Relaxed surfaces of ScRuSi (P-62m)

Miller indices refer to the conventional cell with roughly a = 6.9 Å, c = 3.4 Å. A slab's termination, or an adsorbate's site, needn't be the most stable one. Unless it was free, the lattice is the bulk crystal's, which may come from another functional.

A (0001) slab (9 Ru, 9 Sc and 9 Si atoms), relaxed in r2SCAN with the first 13 atoms held:
27
Lattice="6.894 0 0 -3.447 5.9703 0 0 0 23.2914" pbc="T T F"
Si 0 0 6.133
Sc 2.7 0 6.18
Sc -1.35 2.338 6.18
Sc 2.097 3.632 6.18
Si 3.447 1.99 7.721
Si 0 3.98 7.721
Ru 5.183 0 7.853
Ru 0.855 1.481 7.853
Ru -2.592 4.489 7.853
Si 0 0 9.557
Sc 2.764 0 9.557
Sc -1.382 2.393 9.557
Sc 2.065 3.577 9.557
Si 3.447 1.99 11.186
Si 0 3.98 11.186
Ru 5.161 0 11.274
Ru 0.866 1.5 11.274
Ru -2.581 4.47 11.274
Sc 2.745 0 12.907
Sc -1.372 2.377 12.907
Sc 2.075 3.593 12.907
Si 0 0 13.099
Ru 4.848 0 14.416
Ru 1.023 1.772 14.416
Ru -2.424 4.198 14.416
Si 3.447 1.99 14.735
Si 0 3.98 14.735

A (0001) slab (9 Ru, 9 Sc and 9 Si atoms), relaxed in r2SCAN with the first 14 atoms held:
27
Lattice="6.894 0 0 -3.447 5.9703 0 0 0 23.2914" pbc="T T F"
Si 3.447 1.99 6.069
Si 0 3.98 6.069
Ru 4.86 0 6.387
Ru 1.017 1.762 6.387
Ru -2.43 4.209 6.387
Si 0 0 7.723
Sc 2.74 0 7.875
Sc -1.37 2.373 7.875
Sc 2.077 3.597 7.875
Ru 5.16 0 9.557
Ru 0.867 1.502 9.557
Si 3.447 1.99 9.557
Si 0 3.98 9.557
Ru -2.58 4.468 9.557
Si 0 0 11.205
Sc 2.769 0 11.255
Sc -1.385 2.398 11.255
Sc 2.062 3.572 11.255
Ru 5.188 0 12.936
Ru 0.853 1.478 12.936
Ru -2.594 4.493 12.936
Si 3.447 1.99 13.081
Si 0 3.98 13.081
Sc 2.698 0 14.618
Sc -1.349 2.336 14.618
Sc 2.098 3.634 14.618
Si 0 0 14.658

A (0001) slab with H added as an adsorbate (1 H, 9 Ru, 9 Sc and 9 Si atoms), relaxed in r2SCAN with the first 14 atoms held:
28
Lattice="6.894 0 0 -3.447 5.9703 0 0 0 23.2914" pbc="T T F"
Si 3.447 1.99 6.069
Si 0 3.98 6.069
Ru 4.86 0 6.387
Ru 1.017 1.762 6.387
Ru -2.43 4.209 6.387
Si 0 0 7.723
Sc 2.74 0 7.875
Sc -1.37 2.373 7.875
Sc 2.077 3.597 7.875
Ru 5.16 0 9.557
Ru 0.867 1.502 9.557
Si 3.447 1.99 9.557
Si 0 3.98 9.557
Ru -2.58 4.468 9.557
Si 0 0 11.227
Sc -1.335 2.416 11.265
Sc 2.022 3.606 11.265
Sc -0.687 5.919 11.265
Si 3.447 1.99 12.885
Ru 5.175 0.016 12.961
Ru 0.874 1.481 12.961
Ru 4.292 4.473 12.961
Si 0 3.98 13.233
Si 0 0 14.654
Sc 2.765 0.168 14.669
Sc 5.366 2.31 14.669
Sc 2.21 3.492 14.669
H 3.447 1.99 15.742

A (0001) slab with H added as an adsorbate (1 H, 9 Ru, 9 Sc and 9 Si atoms), relaxed in r2SCAN with the first 13 atoms held:
28
Lattice="6.894 0 0 -3.447 5.9703 0 0 0 23.2914" pbc="T T F"
Si 0 0 6.133
Sc 2.7 0 6.18
Sc -1.35 2.338 6.18
Sc 2.097 3.632 6.18
Si 3.447 1.99 7.721
Si 0 3.98 7.721
Ru 5.183 0 7.853
Ru 0.855 1.481 7.853
Ru -2.592 4.489 7.853
Si 0 0 9.557
Sc 2.764 0 9.557
Sc -1.382 2.393 9.557
Sc 2.065 3.577 9.557
Si 3.453 1.996 11.208
Si -0.008 3.978 11.208
Ru 5.155 0.002 11.262
Ru 0.868 1.507 11.262
Ru -2.574 4.459 11.259
Sc 2.762 0.015 12.922
Sc 2.053 3.586 12.922
Sc -1.379 2.389 12.973
Si -3.434 5.949 12.985
Ru 4.97 0.038 14.42
Ru 0.929 1.685 14.42
Ru -2.479 4.294 14.406
Si 3.396 2.02 14.719
Si 0 4.04 14.719
H -0.76 1.316 15.021

A (0001) slab with H added as an adsorbate (1 H, 9 Ru, 9 Sc and 9 Si atoms), relaxed in r2SCAN with the first 13 atoms held:
28
Lattice="6.894 0 0 -3.447 5.9703 0 0 0 23.2914" pbc="T T F"
Si 0 0 6.133
Sc 2.7 0 6.18
Sc -1.35 2.338 6.18
Sc 2.097 3.632 6.18
Si 3.447 1.99 7.721
Si 0 3.98 7.721
Ru 5.183 0 7.853
Ru 0.855 1.481 7.853
Ru -2.592 4.489 7.853
Si 0 0 9.557
Sc 2.764 0 9.557
Sc -1.382 2.393 9.557
Sc 2.065 3.577 9.557
Si 3.445 1.991 11.202
Si -0.002 3.98 11.202
Ru 5.168 0 11.255
Ru 0.862 1.499 11.278
Ru 4.309 4.472 11.278
Sc 2.722 0 12.912
Sc 5.507 2.388 12.922
Sc 2.06 3.582 12.922
Si 6.859 0 13.09
Ru 0.987 1.768 14.442
Ru 4.434 4.203 14.442
Ru 4.824 0 14.502
Si 3.43 1.961 14.751
Si -0.017 4.009 14.751
H 4.63 0 16.109
